Relaxed structures from a DFT study of Al(C2H5)3 adsorbed on Al-terminated θ-CuAl2(001) precovered with 2.2 acac per nm²

They can include metastable forms and reference structures, such as a clean host or a free molecule. Learned potentials proposed many of the starting structures, and made any amorphous part.

A slab (Al81C26Cu30H43O8), relaxed in rev-vdW-DF2 with the first 60 atoms held:
188
Lattice="13.5152 0 0 0 13.5152 0 0 0 32.5" pbc="T T F"
Al 2.275 0.068 6
Al 5.474 0.428 6
Al 13.447 2.275 6
Al 3.131 2.635 6
Al 7.681 2.771 6
Al 10.88 3.131 6
Al 5.338 4.978 6
Al 8.537 5.338 6
Al 13.087 5.474 6
Al 2.771 5.834 6
Al 10.744 7.681 6
Al 0.428 8.041 6
Al 4.978 8.177 6
Al 8.177 8.537 6
Al 2.635 10.384 6
Al 5.834 10.744 6
Al 10.384 10.88 6
Al 0.068 11.24 6
Al 8.041 13.087 6
Al 11.24 13.447 6
Cu 0 0 7.218
Cu 9.461 1.352 7.218
Cu 5.406 2.703 7.218
Cu 1.352 4.055 7.218
Cu 10.812 5.406 7.218
Cu 6.758 6.758 7.218
Cu 2.703 8.109 7.218
Cu 12.164 9.461 7.218
Cu 8.109 10.812 7.218
Cu 4.055 12.164 7.218
Al 3.987 0.924 8.435
Al 7.186 1.284 8.435
Al 11.736 1.419 8.435
Al 1.419 1.779 8.435
Al 9.393 3.627 8.435
Al 12.591 3.987 8.435
Al 3.627 4.122 8.435
Al 6.826 4.482 8.435
Al 1.284 6.33 8.435
Al 4.482 6.69 8.435
Al 9.033 6.826 8.435
Al 12.232 7.186 8.435
Al 6.69 9.033 8.435
Al 9.889 9.393 8.435
Al 0.924 9.529 8.435
Al 4.122 9.889 8.435
Al 12.096 11.736 8.435
Al 1.779 12.096 8.435
Al 6.33 12.232 8.435
Al 9.529 12.591 8.435
Cu 0 0 9.653
Cu 9.461 1.352 9.653
Cu 5.406 2.703 9.653
Cu 1.352 4.055 9.653
Cu 10.812 5.406 9.653
Cu 6.758 6.758 9.653
Cu 2.703 8.109 9.653
Cu 12.164 9.461 9.653
Cu 8.109 10.812 9.653
Cu 4.055 12.164 9.653
Al 2.861 5.818 10.702
Al 10.642 7.669 10.74
Al 0.166 11.229 10.736
Al 2.292 0.107 10.777
Al 5.549 0.435 10.793
Al 3.136 2.627 10.82
Al 10.846 3.134 10.82
Al 8.525 5.347 10.807
Al 0.435 7.952 10.827
Al 4.989 8.193 10.821
Al 5.87 10.752 10.843
Al 10.394 10.941 10.805
Al 13.411 2.297 10.908
Al 7.713 2.795 10.897
Al 5.456 4.975 10.92
Al 13.039 5.358 10.935
Al 8.112 8.559 10.877
Al 2.704 10.375 10.86
Al 8.138 13.074 10.922
Al 11.262 13.512 10.891
Cu 0.003 0.067 12.132
Cu 5.443 2.77 12.145
Cu 1.336 4.046 12.069
Cu 6.731 6.779 12.063
Cu 4.086 12.184 12.107
Cu 9.516 1.319 12.179
Cu 10.767 5.381 12.168
Cu 2.71 8.153 12.158
Cu 12.132 9.394 12.155
Cu 8.181 10.815 12.205
Al 3.621 4.34 12.928
Al 12.058 11.704 12.893
Al 3.908 0.972 13.026
Al 12.35 7.108 12.959
Al 9.822 9.036 12.987
Al 0.948 9.704 13.032
Al 6.342 12.436 13.044
Al 4.337 9.893 13.071
Al 1.826 12.168 13.077
Al 7.241 1.43 13.234
Al 1.62 6.236 13.162
Al 1.421 1.819 13.298
Al 4.558 6.97 13.336
Al 8.761 6.228 13.355
Al 6.807 8.983 13.365
Al 11.718 1.236 13.499
Al 10.102 3.376 13.475
Al 9.216 12.648 13.598
Al 12.824 3.874 13.673
Al 6.126 4.812 13.925
O 0.136 6.595 14.217
O 7.921 4.882 14.332
O 9.139 7.792 14.291
O 10.965 12.23 14.262
O 0.653 2.741 14.801
C 8.672 3.734 14.934
O 5.486 6.415 14.911
C 7.909 8.477 15.029
H 0.073 12.646 14.952
C 7.771 2.528 15.136
C 13.234 5.369 15.051
H 9.145 10.296 15.143
C 11.526 13.399 15.089
O 5.712 3.681 15.336
O 8.56 12.865 15.269
H 8.333 1.681 15.545
H 11.324 6.332 15.503
C 6.44 2.62 15.562
H 4.762 1.296 15.712
C 1.301 3.571 15.68
C 12.84 12.933 15.707
H 3.283 2.793 15.755
C 0.911 4.864 15.782
C 8.559 9.625 15.791
C 12.208 5.924 16.022
C 6.177 6.808 16.042
C 7.278 7.593 16.055
C 10.601 0.136 16.222
H 6.319 0.544 16.166
C 5.731 1.467 16.21
H 9.704 5.135 16.242
H 13.274 0.245 16.291
C 9.144 4.194 16.31
H 7.783 10.25 16.26
C 9.3 13.289 16.318
C 2.433 2.965 16.434
H 12.673 12.073 16.382
H 1.403 5.503 16.528
H 12.65 6.736 16.629
H 9.231 9.242 16.581
H 11.871 5.13 16.703
H 9.797 3.43 16.761
H 2.146 1.99 16.861
H 8.282 4.358 16.982
H 11.081 0.502 17.133
H 7.7 7.705 17.064
H 2.773 3.633 17.237
H 5.518 5.127 17.205
H 5.514 1.718 17.263
C 5.587 6.222 17.289
H 4.557 6.6 17.414
C 8.574 13.309 17.635
H 7.768 0.541 17.656
H 8.109 12.327 17.816
H 6.171 6.491 18.178
H 9.264 0.011 18.46
H 6.12 10.21 19.698
H 6.612 8.534 19.984
C 6.512 9.52 20.464
H 7.53 9.855 20.713
H 8.509 7.206 21.281
H 4.58 9.187 21.409
C 5.611 9.459 21.708
H 5.496 10.475 22.135
C 8.864 7.446 22.294
H 9.208 8.491 22.267
H 9.751 6.82 22.484
Al 6.082 8.264 23.214
C 7.766 7.235 23.348
H 7.48 6.165 23.38
H 3.756 8.08 24.255
H 8.173 7.423 24.36
C 4.774 8.085 24.685
H 4.88 5.924 25.066
H 4.81 9.018 25.281
C 4.96 6.874 25.616
H 5.95 6.878 26.096
H 4.209 6.842 26.422

A slab (Al80C20Cu30H28O8), relaxed in rev-vdW-DF2 with the first 60 atoms held:
166
Lattice="13.5152 0 0 0 13.5152 0 0 0 27.5" pbc="T T F"
Al 2.275 0.068 6
Al 5.474 0.428 6
Al 13.447 2.275 6
Al 3.131 2.635 6
Al 7.681 2.771 6
Al 10.88 3.131 6
Al 5.338 4.978 6
Al 8.537 5.338 6
Al 13.087 5.474 6
Al 2.771 5.834 6
Al 10.744 7.681 6
Al 0.428 8.041 6
Al 4.978 8.177 6
Al 8.177 8.537 6
Al 2.635 10.384 6
Al 5.834 10.744 6
Al 10.384 10.88 6
Al 0.068 11.24 6
Al 8.041 13.087 6
Al 11.24 13.447 6
Cu 0 0 7.218
Cu 9.461 1.352 7.218
Cu 5.406 2.703 7.218
Cu 1.352 4.055 7.218
Cu 10.812 5.406 7.218
Cu 6.758 6.758 7.218
Cu 2.703 8.109 7.218
Cu 12.164 9.461 7.218
Cu 8.109 10.812 7.218
Cu 4.055 12.164 7.218
Al 3.987 0.924 8.435
Al 7.186 1.284 8.435
Al 11.736 1.419 8.435
Al 1.419 1.779 8.435
Al 9.393 3.627 8.435
Al 12.591 3.987 8.435
Al 3.627 4.122 8.435
Al 6.826 4.482 8.435
Al 1.284 6.33 8.435
Al 4.482 6.69 8.435
Al 9.033 6.826 8.435
Al 12.232 7.186 8.435
Al 6.69 9.033 8.435
Al 9.889 9.393 8.435
Al 0.924 9.529 8.435
Al 4.122 9.889 8.435
Al 12.096 11.736 8.435
Al 1.779 12.096 8.435
Al 6.33 12.232 8.435
Al 9.529 12.591 8.435
Cu 0 0 9.653
Cu 9.461 1.352 9.653
Cu 5.406 2.703 9.653
Cu 1.352 4.055 9.653
Cu 10.812 5.406 9.653
Cu 6.758 6.758 9.653
Cu 2.703 8.109 9.653
Cu 12.164 9.461 9.653
Cu 8.109 10.812 9.653
Cu 4.055 12.164 9.653
Al 3.085 2.545 10.745
Al 10.953 3.122 10.717
Al 2.847 5.817 10.705
Al 5.491 0.386 10.804
Al 7.708 2.88 10.769
Al 10.655 7.704 10.761
Al 0.384 7.944 10.753
Al 4.984 8.221 10.787
Al 10.373 10.89 10.844
Al 0.052 11.274 10.836
Al 13.469 2.264 10.9
Al 5.417 4.983 10.901
Al 13.051 5.398 10.929
Al 8.106 8.542 10.886
Al 2.648 10.41 10.852
Al 5.833 10.761 10.904
Al 8.062 13.049 10.885
Al 2.233 13.493 10.909
Al 11.236 13.466 10.863
Al 8.56 5.438 10.953
Cu 1.324 4.073 12.047
Cu 2.619 8.128 12.041
Cu 9.39 1.342 12.113
Cu 5.414 2.7 12.124
Cu 12.14 9.483 12.141
Cu 8.107 10.803 12.106
Cu 10.842 5.407 12.166
Cu 6.781 6.73 12.227
Cu 4.033 12.166 12.185
Cu 13.51 0.035 12.254
Al 7.069 1.121 12.945
Al 0.914 9.691 12.908
Al 3.79 1.047 12.99
Al 11.664 1.699 13.042
Al 9.383 3.612 12.96
Al 3.585 4.196 12.973
Al 12.283 7.215 13.001
Al 1.61 6.226 13.133
Al 4.44 6.792 13.08
Al 9.799 9.204 13.096
Al 11.874 11.822 13.088
Al 6.568 9.047 13.231
Al 1.329 1.95 13.336
Al 3.948 9.794 13.296
Al 6.143 11.842 13.429
Al 9.402 12.607 13.4
Al 6.458 4.45 13.471
Al 9.048 6.659 13.555
Al 1.831 12.519 13.601
Al 12.797 4.031 13.716
O 8.134 4.132 14.226
O 0.151 6.701 14.164
O 1.54 10.781 14.277
O 6.845 13.326 14.294
O 6.499 10.519 14.717
O 0.642 2.882 14.84
O 5.606 4.605 15.046
C 2.761 10.19 14.969
C 8.164 13.05 15.021
C 8.571 5.293 15.104
C 13.302 5.526 15.091
H 8.559 1.678 15.187
H 1.797 8.236 15.175
O 2.416 13.214 15.158
H 10.534 4.378 15.452
H 3.262 2.7 15.741
C 1.363 3.699 15.66
C 1.033 5.014 15.729
H 11.519 6.63 15.714
C 8.476 0.785 15.827
C 2.275 9.01 15.793
C 7.363 10.728 15.777
C 3.454 11.174 15.83
C 8.074 11.866 15.91
C 3.296 12.516 15.919
C 9.635 4.695 16.008
C 6.148 5.447 15.96
C 7.457 5.789 15.961
C 12.436 6.193 16.145
H 7.706 8.658 16.185
H 4.67 0.614 16.266
H 9.443 0.666 16.341
H 3.13 8.546 16.31
C 2.465 3.049 16.421
H 1.578 5.653 16.438
H 4.31 6.444 16.436
H 9.215 3.816 16.528
H 4.209 10.721 16.479
H 7.695 0.975 16.586
H 13.006 7.008 16.626
H 1.549 9.344 16.558
H 7.793 6.475 16.742
C 7.407 9.575 16.723
H 9.939 5.423 16.769
H 8.723 11.922 16.789
C 4.119 13.363 16.842
H 2.081 2.157 16.938
H 12.146 5.471 16.92
C 5.16 5.971 16.957
H 2.907 3.743 17.146
H 6.41 9.38 17.154
H 4.848 12.758 17.395
H 8.119 9.752 17.539
H 3.478 0.381 17.562
H 4.747 5.142 17.555
H 5.616 6.701 17.64
